Relaxed structures from a DFT study of In on N's site in free-standing monolayer h-BN

They can include metastable forms and reference structures, such as a clean host or a free molecule. Learned potentials proposed many of the starting structures, and made any amorphous part.

A slab (B81InN80, charge -2), relaxed in HSE06:
162
Lattice="22.4557 0 0 -11.2278 19.4472 0 0 0 16" pbc="T T F"
B 9.971 0.002 6.638
N 9.982 1.443 6.649
N 12.475 1.438 6.603
N 14.968 1.432 6.58
N 17.464 1.42 6.586
N 19.959 1.389 6.629
B 16.227 2.145 6.59
B 18.736 2.122 6.619
B 11.231 2.162 6.63
B 13.727 2.156 6.596
N 11.24 3.604 6.64
N 13.737 3.598 6.609
N 16.239 3.587 6.605
N 18.752 3.56 6.631
B 12.491 4.322 6.628
B 14.993 4.311 6.613
B 17.506 4.289 6.624
N 17.495 5.733 6.639
N 12.493 5.765 6.635
N 14.992 5.754 6.623
B 13.744 6.481 6.631
B 16.247 6.464 6.634
N 11.243 7.932 6.647
N 13.739 7.925 6.636
N 16.236 7.91 6.64
B -4.967 8.621 6.648
B 14.989 8.642 6.639
B 12.491 8.652 6.64
N -4.983 10.071 6.647
N 7.494 10.093 6.647
N 9.991 10.097 6.639
N 12.485 10.096 6.637
N 14.978 10.088 6.641
B -6.231 10.808 6.645
B -3.739 10.793 6.648
B -1.249 10.787 6.649
B 3.739 10.795 6.645
B 6.24 10.806 6.638
B 8.741 10.817 6.633
B 11.237 10.823 6.634
B 13.731 10.82 6.639
N -3.75 12.24 6.644
N -1.257 12.232 6.636
N 1.238 12.232 6.626
N 3.734 12.235 6.615
N 6.236 12.245 6.61
N -6.245 12.256 6.647
N 8.737 12.258 6.615
N 11.232 12.266 6.627
N 13.721 12.267 6.641
B -7.493 12.996 6.648
B -4.998 12.974 6.647
B -2.504 12.959 6.638
B -0.011 12.954 6.624
B 2.484 12.953 6.61
B 4.982 12.957 6.601
B 7.483 12.971 6.603
B 9.983 12.99 6.618
B 12.475 12.999 6.637
N -2.51 14.403 6.634
N -0.015 14.396 6.611
N 2.479 14.394 6.59
N 4.975 14.394 6.579
N 7.477 14.408 6.586
N 9.978 14.431 6.61
N 12.465 14.445 6.641
B -3.758 15.133 6.646
B -1.263 15.122 6.622
B 1.232 15.116 6.596
B 3.726 15.114 6.577
B 6.222 15.116 6.575
B 8.724 15.141 6.595
B 11.22 15.176 6.627
N 6.211 16.55 6.562
N -1.264 16.564 6.621
N 1.23 16.558 6.588
N 3.721 16.553 6.564
N 8.714 16.575 6.589
N 11.211 16.62 6.634
B -2.511 17.29 6.645
B -0.016 17.282 6.605
B 2.477 17.278 6.574
B 4.968 17.274 6.561
B 7.458 17.272 6.572
B 9.958 17.325 6.622
N -0.012 18.724 6.608
N 2.478 18.719 6.574
N 4.963 18.712 6.56
N 7.438 18.699 6.567
N 9.935 18.751 6.63
B 1.236 19.444 6.594
B 3.727 19.438 6.571
B 6.211 19.43 6.57
B 8.677 19.415 6.603
B 7.474 0.009 6.701
B 22.302 0.23 6.666
N 7.49 1.449 6.723
B 21.33 1.912 6.666
B 8.737 2.167 6.692
N -1.15 3.444 6.741
N 8.747 3.608 6.703
B -2.409 4.21 6.685
B 9.994 4.327 6.671
N -2.448 5.683 6.687
N 7.504 5.773 6.737
N 9.997 5.77 6.672
B -3.697 6.427 6.66
B -1.217 6.428 6.712
B 8.749 6.491 6.694
B 11.245 6.489 6.651
N -3.72 7.884 6.657
N -1.234 7.884 6.682
N 1.254 7.902 6.727
N 3.752 7.922 6.729
N 6.251 7.931 6.707
N 8.748 7.933 6.674
B -2.478 8.611 6.663
B 0.006 8.616 6.69
B 2.497 8.629 6.707
B 4.997 8.643 6.698
B 7.497 8.652 6.676
B 9.994 8.655 6.653
N -2.492 10.062 6.652
N -0.002 10.064 6.661
N 2.493 10.072 6.664
N 4.993 10.084 6.657
B 1.243 10.788 6.65
N -7.508 14.445 6.656
N -5.008 14.418 6.65
B -8.758 15.192 6.661
B -6.257 15.156 6.661
N -8.778 16.646 6.686
N -6.264 16.597 6.679
N -3.761 16.574 6.656
B -7.517 17.339 6.71
B -5.011 17.305 6.686
B -10.034 17.417 6.686
N -5.005 18.743 6.722
N -2.506 18.731 6.657
N -10.068 18.89 6.74
B 4.971 0.024 6.791
N 5 1.46 6.845
B 6.244 2.173 6.795
N 6.258 3.613 6.815
B 7.5 4.33 6.751
N 0.024 5.71 6.789
N 2.517 5.76 6.848
N 5.011 5.774 6.817
B 1.259 6.453 6.795
B 3.756 6.482 6.799
B 6.253 6.491 6.754
N -7.519 18.774 6.787
B 2.455 0.075 6.914
B 0.045 4.249 6.915
B 5.011 4.333 6.887
B 3.758 2.181 7.008
N 3.779 3.622 7.019
B 2.52 4.324 7.009
N 2.525 1.478 7.188
N 1.295 3.608 7.189
B 1.365 2.228 7.673
In -0.066 1.402 9.44

A slab (B81InN80, charge +2), relaxed in HSE06:
162
Lattice="22.4557 0 0 -11.2278 19.4472 0 0 0 16" pbc="T T F"
B 2.441 0.005 6.634
B 17.416 0.01 6.617
B 19.903 0.004 6.591
B 22.402 0.018 6.59
N 2.394 1.444 6.643
N 17.433 1.449 6.62
N 19.953 1.444 6.596
B 1.173 2.158 6.61
B 16.175 2.171 6.638
B 18.671 2.173 6.602
B 21.161 2.166 6.588
N -1.277 3.572 6.577
N 1.166 3.567 6.597
N 16.173 3.606 6.628
N 18.672 3.6 6.591
B -0.056 4.335 6.577
B 2.433 4.318 6.611
B 14.923 4.331 6.642
B 17.414 4.33 6.6
B 19.908 4.319 6.575
N 2.431 5.748 6.592
N -2.541 5.75 6.565
N -0.054 5.754 6.567
N 4.93 5.761 6.632
N 14.921 5.766 6.619
N 17.417 5.762 6.585
B -1.304 6.486 6.561
B 1.193 6.486 6.572
B 3.683 6.484 6.6
B 6.18 6.491 6.632
B 8.679 6.492 6.649
B 11.178 6.492 6.647
B 13.673 6.491 6.622
B 16.167 6.489 6.592
B 18.661 6.483 6.569
N -3.793 7.92 6.564
N -1.301 7.919 6.559
N 1.193 7.918 6.566
N 3.685 7.918 6.584
N 6.181 7.924 6.605
N 8.678 7.926 6.617
N 11.175 7.927 6.615
N 13.671 7.927 6.599
N 16.167 7.925 6.579
B -2.55 8.645 6.562
B -0.055 8.645 6.563
B 2.44 8.646 6.572
B 4.934 8.647 6.587
B 7.431 8.649 6.6
B 12.423 8.65 6.596
B 14.918 8.649 6.582
B 17.413 8.646 6.569
B 9.928 8.65 6.603
N -5.043 10.086 6.571
N -2.549 10.084 6.571
N -0.054 10.082 6.571
N 2.441 10.083 6.573
N 4.936 10.085 6.578
N 7.432 10.088 6.582
N 9.927 10.089 6.582
N 12.422 10.089 6.579
N 14.917 10.089 6.574
B -3.797 10.805 6.578
B -1.302 10.804 6.579
B 1.194 10.805 6.578
B 3.689 10.807 6.577
B 6.184 10.809 6.577
B 8.68 10.81 6.576
B 11.175 10.809 6.574
B 13.67 10.809 6.573
B 16.164 10.807 6.574
N -3.798 12.248 6.599
N -1.302 12.246 6.603
N 1.194 12.247 6.595
N 3.69 12.249 6.584
N -6.293 12.251 6.584
N 6.186 12.251 6.574
N 8.681 12.252 6.567
N 11.175 12.253 6.566
N 13.668 12.253 6.571
B -5.046 12.965 6.603
B -2.55 12.963 6.618
B -0.053 12.964 6.613
B 2.443 12.967 6.598
B 4.939 12.969 6.582
B 7.434 12.972 6.57
B 9.928 12.97 6.564
B 12.421 12.97 6.567
B 14.915 12.969 6.582
N -7.544 14.418 6.597
N -5.047 14.412 6.633
N -0.054 14.409 6.646
N 2.443 14.411 6.619
N 4.94 14.414 6.593
N 7.438 14.418 6.573
N 9.93 14.418 6.563
N 12.421 14.418 6.571
B -6.295 15.127 6.627
B 1.197 15.125 6.647
B 3.693 15.13 6.614
B 6.188 15.132 6.586
B 8.684 15.135 6.569
B 11.174 15.131 6.567
B 13.665 15.134 6.588
N -8.796 16.589 6.603
N 3.694 16.576 6.633
N 6.192 16.578 6.597
N 8.692 16.589 6.575
N 11.175 16.587 6.573
B -7.545 17.29 6.637
B 4.942 17.294 6.621
B 7.436 17.292 6.589
B 9.936 17.299 6.575
B 12.412 17.298 6.59
N 4.946 18.738 6.635
N 7.445 18.741 6.598
N -10.052 18.773 6.601
N 9.948 18.776 6.582
B 4.924 0.009 6.704
B 12.435 0.008 6.724
B 14.925 0.009 6.663
N 4.914 1.449 6.723
N 12.426 1.449 6.746
N 14.927 1.449 6.669
B 3.667 2.174 6.671
B 13.682 2.173 6.698
N 3.673 3.599 6.653
N 6.174 3.605 6.719
N 8.675 3.608 6.743
N 11.176 3.607 6.741
N 13.674 3.608 6.683
B 4.927 4.332 6.666
B 7.424 4.336 6.706
B 9.931 4.337 6.716
B 12.431 4.334 6.691
N 7.427 5.765 6.664
N 9.926 5.766 6.673
N 12.424 5.767 6.655
N -2.551 14.41 6.658
B -3.799 15.121 6.668
B -1.301 15.12 6.675
N -6.298 16.577 6.657
N -3.801 16.573 6.722
N -1.303 16.572 6.728
N 1.195 16.573 6.679
B -5.051 17.285 6.702
B -0.048 17.282 6.715
B 2.447 17.291 6.665
N -7.551 18.741 6.66
N -5.053 18.737 6.736
N -0.052 18.734 6.748
N 2.446 18.736 6.688
B 7.414 0.002 6.776
N 7.422 1.448 6.836
B 6.16 2.177 6.757
B 8.673 2.184 6.778
B 11.192 2.178 6.776
B -2.551 17.273 6.761
N -2.553 18.736 6.844
B -1.288 19.445 6.773
N 9.923 1.446 6.854
In 8.849 0.698 9.441

A slab (B81InN80, charge +1, net moment 1 μB), relaxed in HSE06:
162
Lattice="22.4557 0 0 -11.2278 19.4472 0 0 0 16" pbc="T T F"
B 9.976 0.001 6.625
B 12.469 -0.001 6.606
B 22.382 0.079 6.65
N 9.98 1.442 6.631
N 12.476 1.44 6.605
N 14.972 1.437 6.605
N 17.47 1.432 6.63
B 18.711 2.149 6.642
B 21.24 2.057 6.649
B 11.229 2.162 6.615
B 13.722 2.16 6.6
B 16.216 2.156 6.611
N 11.233 3.603 6.612
N 13.729 3.6 6.594
N 16.229 3.594 6.601
N 18.733 3.578 6.629
B -2.467 4.272 6.646
B 9.988 4.325 6.629
B 12.481 4.323 6.597
B 14.976 4.319 6.591
B 17.474 4.311 6.606
N -2.472 5.715 6.635
N 17.479 5.746 6.596
N 9.988 5.765 6.621
N 12.483 5.763 6.589
N 14.98 5.758 6.582
B -3.727 6.457 6.606
B 8.742 6.488 6.639
B 11.235 6.486 6.598
B 13.729 6.482 6.58
B 16.226 6.476 6.582
N -3.732 7.899 6.595
N -1.243 7.899 6.628
N 8.74 7.927 6.623
N 11.234 7.926 6.59
N 13.729 7.923 6.573
N 16.225 7.915 6.576
B -4.983 8.632 6.581
B -2.491 8.629 6.603
B 0.001 8.632 6.64
B 7.493 8.647 6.632
B 9.987 8.648 6.6
B 12.481 8.646 6.578
B 14.976 8.642 6.571
N -4.989 10.075 6.578
N -2.495 10.07 6.595
N -0.002 10.07 6.62
N 2.494 10.076 6.637
N 4.992 10.083 6.634
N 7.489 10.087 6.616
N 9.985 10.089 6.593
N 12.479 10.089 6.575
N 14.973 10.085 6.57
B -6.237 10.804 6.574
B -3.743 10.798 6.585
B -1.25 10.795 6.602
B 1.245 10.796 6.621
B 3.742 10.8 6.628
B 6.24 10.804 6.619
B 8.737 10.807 6.601
B 11.231 10.809 6.583
B 13.725 10.809 6.573
N -6.244 12.25 6.579
N -3.749 12.241 6.586
N -1.253 12.237 6.596
N 1.242 12.237 6.608
N 3.739 12.239 6.613
N 6.238 12.245 6.61
N 8.735 12.25 6.599
N 11.229 12.254 6.586
N 13.72 12.254 6.579
B -7.491 12.976 6.584
B -4.996 12.967 6.586
B -2.501 12.961 6.592
B -0.006 12.959 6.6
B 2.49 12.959 6.607
B 4.986 12.96 6.609
B 7.484 12.964 6.605
B 9.981 12.97 6.596
B 12.474 12.975 6.587
N -7.501 14.426 6.599
N -5.002 14.411 6.597
N -2.505 14.404 6.597
N -0.008 14.4 6.599
N 2.488 14.4 6.602
N 4.985 14.401 6.607
N 7.483 14.408 6.61
N 9.98 14.418 6.607
N 12.468 14.425 6.601
B -6.248 15.136 6.606
B -3.751 15.127 6.603
B -1.255 15.123 6.6
B 1.24 15.121 6.6
B 3.735 15.119 6.604
B 6.23 15.118 6.611
B 8.728 15.126 6.615
B 11.223 15.138 6.611
B -8.747 15.151 6.61
N -8.762 16.61 6.639
N -6.256 16.582 6.631
N -3.755 16.571 6.621
N -1.257 16.565 6.608
N 1.24 16.563 6.601
N 3.735 16.561 6.605
N 6.229 16.56 6.618
N 8.728 16.574 6.633
N 11.218 16.595 6.633
B -10.009 17.335 6.649
B -4.999 17.293 6.642
B -2.503 17.287 6.621
B -0.008 17.284 6.606
B 2.486 17.282 6.603
B 4.978 17.279 6.612
B 7.47 17.273 6.629
B 9.97 17.29 6.645
N -2.502 18.729 6.637
N -0.006 18.726 6.611
N 2.489 18.724 6.604
N 4.981 18.722 6.616
N 7.468 18.717 6.638
B 3.732 19.444 6.607
B 6.219 19.44 6.627
B 4.987 0.01 6.726
B 7.483 0.004 6.666
N 7.486 1.445 6.684
N 19.974 1.415 6.669
B 6.248 2.169 6.729
B 8.737 2.165 6.657
N -1.192 3.504 6.693
N 6.246 3.607 6.739
N 8.739 3.605 6.659
B 7.497 4.328 6.69
N 0.009 5.732 6.717
N 4.999 5.766 6.739
N 7.493 5.767 6.676
B -1.239 6.461 6.652
B 1.255 6.474 6.724
B 3.755 6.487 6.729
B 6.25 6.489 6.691
N 1.249 7.909 6.678
N 3.747 7.921 6.684
N 6.244 7.926 6.661
B 2.498 8.638 6.666
B 4.996 8.645 6.659
B -7.499 17.304 6.655
N -7.506 18.749 6.719
N -5.001 18.735 6.679
N -10.037 18.824 6.696
N 9.965 18.751 6.67
B 8.695 19.425 6.653
B 2.488 0.025 6.791
N 4.991 1.449 6.769
B 0.019 4.303 6.789
B 5.009 4.332 6.779
N 2.503 5.758 6.768
B 3.764 2.176 6.86
N 3.756 3.609 6.864
B 2.519 4.333 6.86
N 2.502 1.451 6.971
N 1.26 3.602 6.97
B 1.329 2.208 7.22
In 0.138 1.513 9.43

A slab (B81InN80), relaxed in HSE06:
162
Lattice="22.4557 0 0 -11.2278 19.4472 0 0 0 16" pbc="T T F"
B 22.333 0.184 6.545
B 21.306 1.962 6.548
N -3.723 7.888 6.546
N 16.233 7.912 6.548
B -4.972 8.625 6.543
N -4.984 10.073 6.542
N 14.977 10.087 6.546
B -6.232 10.807 6.541
N -6.244 12.255 6.541
N 13.721 12.263 6.544
B -7.492 12.99 6.542
N -7.506 14.44 6.545
N 12.467 14.44 6.548
B -8.754 15.18 6.549
N 14.973 1.435 6.648
B 18.73 2.136 6.646
B 13.727 2.158 6.641
B 16.225 2.151 6.64
N -1.158 3.457 6.591
N 13.735 3.599 6.625
N 16.238 3.59 6.605
N 18.749 3.566 6.582
B -2.426 4.231 6.57
B 12.487 4.322 6.633
B 14.987 4.315 6.602
B 17.495 4.298 6.578
N -2.454 5.691 6.565
N 17.491 5.737 6.554
N 12.489 5.764 6.617
N 14.988 5.756 6.58
B -3.706 6.436 6.552
B -1.222 6.438 6.6
B 11.241 6.487 6.634
B 13.739 6.482 6.589
B 16.24 6.469 6.559
N -1.235 7.887 6.585
N 11.24 7.93 6.616
N 13.736 7.924 6.573
B -2.481 8.617 6.561
B 0.005 8.62 6.623
B 14.985 8.642 6.554
B 9.991 8.652 6.631
B 12.487 8.65 6.585
N -2.492 10.064 6.563
N -0.001 10.066 6.61
N 9.989 10.094 6.611
N 12.483 10.094 6.571
B -3.739 10.795 6.553
B -1.248 10.79 6.585
B 1.244 10.791 6.63
B 8.739 10.813 6.625
B 11.235 10.818 6.584
B 13.729 10.817 6.552
N -3.749 12.241 6.559
N -1.254 12.234 6.589
N 1.241 12.234 6.623
N 3.738 12.237 6.644
N 6.238 12.246 6.642
N 8.737 12.256 6.615
N 11.231 12.263 6.573
B -4.996 12.972 6.553
B -2.502 12.961 6.578
B -0.008 12.956 6.609
B 2.487 12.956 6.635
B 4.985 12.959 6.645
B 7.485 12.969 6.631
B 9.983 12.983 6.593
B 12.475 12.991 6.554
N -5.006 14.418 6.564
N -2.507 14.405 6.591
N -0.011 14.399 6.617
N 2.485 14.397 6.638
N 4.981 14.399 6.649
N 7.482 14.41 6.639
N 9.98 14.428 6.596
B -3.755 15.132 6.587
B -1.259 15.123 6.611
B 1.236 15.119 6.632
B 3.732 15.118 6.649
B 8.728 15.137 6.631
B -6.254 15.151 6.561
B 11.222 15.163 6.57
N -8.773 16.638 6.563
N -6.262 16.594 6.586
N -3.759 16.574 6.614
N -1.26 16.565 6.628
N 1.235 16.561 6.641
N 11.215 16.614 6.575
B -7.511 17.331 6.601
B -5.007 17.302 6.626
B -2.508 17.29 6.635
B -0.011 17.284 6.641
B 9.967 17.313 6.639
B -10.025 17.391 6.566
N -10.06 18.877 6.589
B 4.973 0.019 6.736
B 7.475 0.008 6.693
B 9.973 0.002 6.664
B 12.468 -0.002 6.653
N 7.485 1.448 6.729
N 9.981 1.443 6.678
N 12.476 1.44 6.652
N 17.471 1.427 6.666
N 19.974 1.404 6.669
B 8.735 2.166 6.709
B 11.23 2.163 6.663
N 8.742 3.607 6.718
N 11.237 3.604 6.659
B 9.99 4.326 6.682
N 0.019 5.714 6.689
N 7.498 5.769 6.744
N 9.993 5.768 6.671
B 1.256 6.458 6.734
B 8.745 6.489 6.694
N 1.252 7.902 6.679
N 3.749 7.919 6.723
N 6.247 7.928 6.713
N 8.744 7.931 6.668
B 2.497 8.631 6.687
B 4.996 8.642 6.702
B 7.494 8.649 6.677
N 2.494 10.073 6.656
N 4.993 10.083 6.67
N 7.492 10.09 6.651
B 3.741 10.797 6.657
B 6.24 10.805 6.654
B 6.228 15.119 6.654
N 3.729 16.558 6.658
N 6.222 16.557 6.671
N 8.724 16.577 6.658
B 2.483 17.281 6.653
B 4.975 17.278 6.67
B 7.466 17.275 6.677
N -5.006 18.741 6.683
N -2.505 18.731 6.662
N -0.009 18.726 6.652
N 2.485 18.722 6.656
N 4.974 18.718 6.675
N 7.455 18.71 6.692
N -7.517 18.768 6.69
N 9.955 18.757 6.664
B 3.732 19.442 6.661
B 6.218 19.437 6.682
B 8.689 19.422 6.679
B 2.463 0.063 6.786
N 4.989 1.455 6.818
B 6.24 2.17 6.789
N 6.249 3.61 6.818
B 0.038 4.262 6.786
B 7.496 4.329 6.76
N 2.507 5.754 6.815
N 5.003 5.768 6.816
B 3.752 6.48 6.785
B 6.249 6.488 6.757
B 5.004 4.33 6.873
B 3.748 2.174 6.957
N 3.762 3.612 6.98
B 2.51 4.32 6.955
N 2.5 1.461 7.09
N 1.268 3.595 7.089
B 1.303 2.193 7.481
In 0.001 1.43 9.459

A slab (B81InN80), relaxed in HSE06:
162
Lattice="22.4557 0 0 -11.2278 19.4472 0 0 0 16" pbc="T T F"
N -3.722 7.888 6.54
N 16.234 7.912 6.546
B -4.971 8.625 6.536
N -4.984 10.073 6.531
N 14.977 10.088 6.542
B -6.232 10.807 6.533
B -3.739 10.795 6.542
N -3.748 12.241 6.548
N -6.244 12.255 6.531
N 13.721 12.264 6.545
B -7.492 12.99 6.536
B -4.996 12.973 6.542
N -7.505 14.441 6.54
B 22.333 0.184 6.56
B 21.306 1.963 6.56
N -1.158 3.458 6.598
N 16.238 3.59 6.627
N 18.749 3.566 6.596
B -2.426 4.231 6.577
B 14.988 4.315 6.622
B 17.496 4.298 6.592
N -2.453 5.691 6.565
N 17.491 5.737 6.559
N 12.49 5.765 6.637
N 14.988 5.756 6.593
B -3.705 6.437 6.551
B -1.221 6.438 6.6
B 13.739 6.482 6.603
B 16.241 6.469 6.564
N -1.235 7.888 6.581
N 11.24 7.93 6.636
N 13.736 7.925 6.582
B -2.481 8.617 6.554
B 0.006 8.621 6.623
B 14.985 8.642 6.555
B 12.488 8.65 6.599
N -2.492 10.064 6.554
N 0 10.066 6.61
N 9.99 10.095 6.637
N 12.484 10.094 6.582
B -1.247 10.79 6.581
B 1.245 10.791 6.639
B 11.236 10.818 6.602
B 13.73 10.817 6.555
N -1.254 12.235 6.586
N 1.241 12.234 6.636
N 8.738 12.256 6.649
N 11.232 12.263 6.591
B -2.501 12.961 6.572
B -0.007 12.956 6.616
B 9.983 12.983 6.621
B 12.475 12.991 6.563
N -5.005 14.418 6.554
N -2.507 14.405 6.587
N -0.011 14.399 6.627
N 9.981 14.428 6.625
N 12.467 14.44 6.558
B -3.755 15.133 6.582
B -1.258 15.124 6.616
B -8.754 15.181 6.551
B -6.253 15.151 6.554
B 11.223 15.163 6.59
N -8.773 16.638 6.565
N -6.262 16.595 6.582
N -3.758 16.575 6.611
N -1.26 16.566 6.637
N 11.215 16.615 6.595
B -7.511 17.332 6.601
B -5.007 17.303 6.624
B -2.507 17.29 6.64
B -10.025 17.392 6.576
N -10.06 18.877 6.597
B 4.973 0.02 6.741
B 7.476 0.008 6.701
B 9.973 0.002 6.682
B 12.468 -0.001 6.683
N 7.485 1.448 6.741
N 9.981 1.444 6.699
N 12.477 1.44 6.681
N 14.973 1.436 6.682
N 17.472 1.428 6.698
N 19.975 1.404 6.694
B 18.731 2.136 6.671
B 8.735 2.166 6.727
B 11.231 2.163 6.688
B 13.727 2.159 6.671
B 16.226 2.151 6.669
N 8.742 3.607 6.74
N 11.238 3.604 6.684
N 13.735 3.6 6.65
B 9.991 4.327 6.706
B 12.487 4.323 6.657
N 0.02 5.714 6.691
N 9.993 5.768 6.695
B 1.256 6.458 6.739
B 8.745 6.49 6.719
B 11.241 6.488 6.655
N 1.253 7.902 6.684
N 3.749 7.919 6.74
N 6.248 7.928 6.739
N 8.745 7.931 6.695
B 2.497 8.631 6.699
B 4.996 8.643 6.726
B 7.495 8.65 6.705
B 9.992 8.652 6.655
N 2.494 10.073 6.671
N 4.993 10.083 6.698
N 7.493 10.091 6.683
B 3.741 10.797 6.681
B 6.241 10.805 6.687
B 8.74 10.814 6.656
N 3.738 12.238 6.674
N 6.238 12.246 6.68
B 2.488 12.956 6.66
B 4.985 12.959 6.682
B 7.486 12.969 6.67
N 2.485 14.398 6.667
N 4.982 14.399 6.691
N 7.483 14.41 6.681
B 1.237 15.119 6.654
B 3.732 15.118 6.687
B 6.228 15.119 6.698
B 8.728 15.137 6.668
N 1.236 16.561 6.667
N 3.73 16.559 6.699
N 6.223 16.557 6.717
N 8.725 16.578 6.697
B -0.011 17.284 6.66
B 2.483 17.281 6.687
B 4.976 17.278 6.714
B 7.467 17.275 6.721
B 9.968 17.314 6.669
N -5.006 18.742 6.686
N -2.505 18.732 6.672
N -0.008 18.726 6.675
N 2.485 18.723 6.691
N 4.975 18.719 6.718
N 7.456 18.71 6.734
N -7.517 18.768 6.693
N 9.956 18.758 6.693
B 3.732 19.442 6.699
B 6.219 19.437 6.722
B 8.69 19.423 6.713
B 2.463 0.063 6.792
N 4.989 1.455 6.827
B 6.24 2.17 6.802
N 6.25 3.61 6.834
B 0.038 4.262 6.791
B 7.496 4.329 6.78
N 2.507 5.754 6.825
N 5.003 5.768 6.833
N 7.498 5.77 6.767
B 3.752 6.48 6.8
B 6.249 6.488 6.78
B 5.004 4.33 6.889
B 3.748 2.174 6.967
N 3.761 3.612 6.993
B 2.509 4.32 6.965
N 2.499 1.461 7.097
N 1.267 3.595 7.096
B 1.301 2.192 7.487
In -0.009 1.446 9.469

A slab (B81InN80), relaxed in HSE06:
162
Lattice="22.4557 0 0 -11.2278 19.4472 0 0 0 16" pbc="T T F"
B 22.331 0.181 6.541
B 21.303 1.962 6.544
B 9.971 0.001 6.622
N 9.979 1.443 6.638
N 12.475 1.439 6.616
N 14.971 1.434 6.618
N 17.469 1.426 6.641
B 16.223 2.15 6.619
B 18.728 2.135 6.631
B 11.229 2.162 6.63
B 13.725 2.158 6.614
N -1.159 3.456 6.595
N 11.236 3.603 6.636
N 13.733 3.599 6.611
N 16.236 3.589 6.599
N 18.747 3.566 6.581
B -2.428 4.23 6.576
B 12.486 4.322 6.622
B 14.986 4.314 6.6
B 17.493 4.298 6.581
N -2.455 5.69 6.578
N 17.489 5.737 6.57
N 12.488 5.764 6.62
N 14.987 5.755 6.591
B -3.707 6.436 6.569
B -1.223 6.437 6.609
B 11.24 6.487 6.637
B 13.737 6.481 6.603
B 16.239 6.468 6.578
N -3.724 7.887 6.568
N -1.237 7.887 6.594
N 11.239 7.929 6.629
N 13.735 7.924 6.597
N 16.232 7.911 6.575
B -4.973 8.624 6.569
B -2.483 8.616 6.576
B 0.004 8.62 6.624
B 12.486 8.649 6.608
B 14.983 8.642 6.583
B 9.99 8.651 6.64
N -4.986 10.072 6.568
N -2.494 10.063 6.575
N -0.002 10.065 6.607
N 2.493 10.072 6.643
N 7.491 10.09 6.648
N 9.988 10.094 6.625
N 12.482 10.093 6.597
N 14.975 10.087 6.577
B -6.234 10.806 6.569
B -3.741 10.794 6.569
B -1.25 10.789 6.586
B 1.243 10.79 6.619
B 3.739 10.796 6.642
B 6.239 10.804 6.645
B 8.738 10.813 6.63
B 11.234 10.817 6.604
B 13.728 10.816 6.582
N -3.75 12.24 6.567
N -1.256 12.233 6.582
N 1.239 12.233 6.605
N 3.736 12.237 6.624
N 6.236 12.245 6.63
N -6.246 12.254 6.563
N 8.736 12.255 6.618
N 11.23 12.262 6.592
N 13.72 12.262 6.571
B -7.493 12.989 6.563
B -4.998 12.971 6.563
B -2.503 12.96 6.573
B -0.009 12.955 6.591
B 2.486 12.955 6.612
B 4.983 12.958 6.625
B 7.483 12.968 6.624
B 9.981 12.982 6.602
B 12.473 12.99 6.575
N -7.507 14.439 6.558
N -5.007 14.417 6.564
N -2.509 14.404 6.575
N -0.013 14.398 6.589
N 2.483 14.396 6.606
N 4.979 14.398 6.622
N 7.48 14.409 6.625
N 9.979 14.427 6.599
N 12.465 14.439 6.564
B -6.255 15.15 6.563
B -3.757 15.131 6.574
B -1.26 15.122 6.584
B 1.235 15.118 6.598
B 3.73 15.117 6.616
B 6.226 15.118 6.63
B 8.726 15.136 6.622
B -8.756 15.179 6.56
B 11.221 15.162 6.578
N -8.775 16.636 6.567
N -6.264 16.593 6.577
N -3.76 16.574 6.588
N -1.262 16.565 6.591
N 1.234 16.56 6.6
N 3.728 16.558 6.618
N 6.22 16.556 6.641
N 8.722 16.576 6.642
N 11.214 16.613 6.577
B -7.513 17.33 6.594
B -5.009 17.301 6.604
B -2.509 17.289 6.6
B -0.013 17.283 6.599
B 2.481 17.28 6.61
B 4.974 17.277 6.633
B 9.965 17.312 6.629
B -10.026 17.39 6.568
N -2.507 18.731 6.622
N -0.01 18.725 6.607
N 2.483 18.721 6.613
N 4.972 18.717 6.638
N 9.953 18.756 6.65
N -10.062 18.876 6.588
B 1.238 19.445 6.611
B 3.73 19.441 6.623
B 4.972 0.019 6.711
B 7.474 0.007 6.655
N 7.484 1.447 6.691
N 19.972 1.402 6.651
B 8.734 2.165 6.673
N 8.741 3.606 6.689
B 7.495 4.328 6.734
B 9.989 4.326 6.662
N 0.018 5.713 6.691
N 7.497 5.769 6.725
N 9.991 5.767 6.662
B 1.255 6.457 6.729
B 6.248 6.488 6.741
B 8.744 6.489 6.685
N 1.251 7.901 6.674
N 3.748 7.919 6.71
N 6.246 7.927 6.701
N 8.743 7.93 6.667
B 2.496 8.63 6.677
B 4.994 8.642 6.69
B 7.493 8.649 6.672
N 4.991 10.082 6.657
B 7.464 17.274 6.652
N -5.007 18.741 6.653
N 7.453 18.709 6.663
N -7.519 18.767 6.675
B 6.216 19.436 6.651
B 8.687 19.421 6.658
B 2.462 0.062 6.776
N 4.989 1.455 6.788
B 6.239 2.17 6.756
N 6.249 3.609 6.788
B 0.038 4.261 6.786
B 5.004 4.329 6.849
N 2.507 5.754 6.803
N 5.002 5.768 6.796
B 3.751 6.479 6.77
B 3.749 2.174 6.934
B 2.51 4.32 6.941
N 3.762 3.612 6.959
N 2.502 1.461 7.075
N 1.269 3.595 7.081
B 1.309 2.194 7.476
In 0.017 1.438 9.459
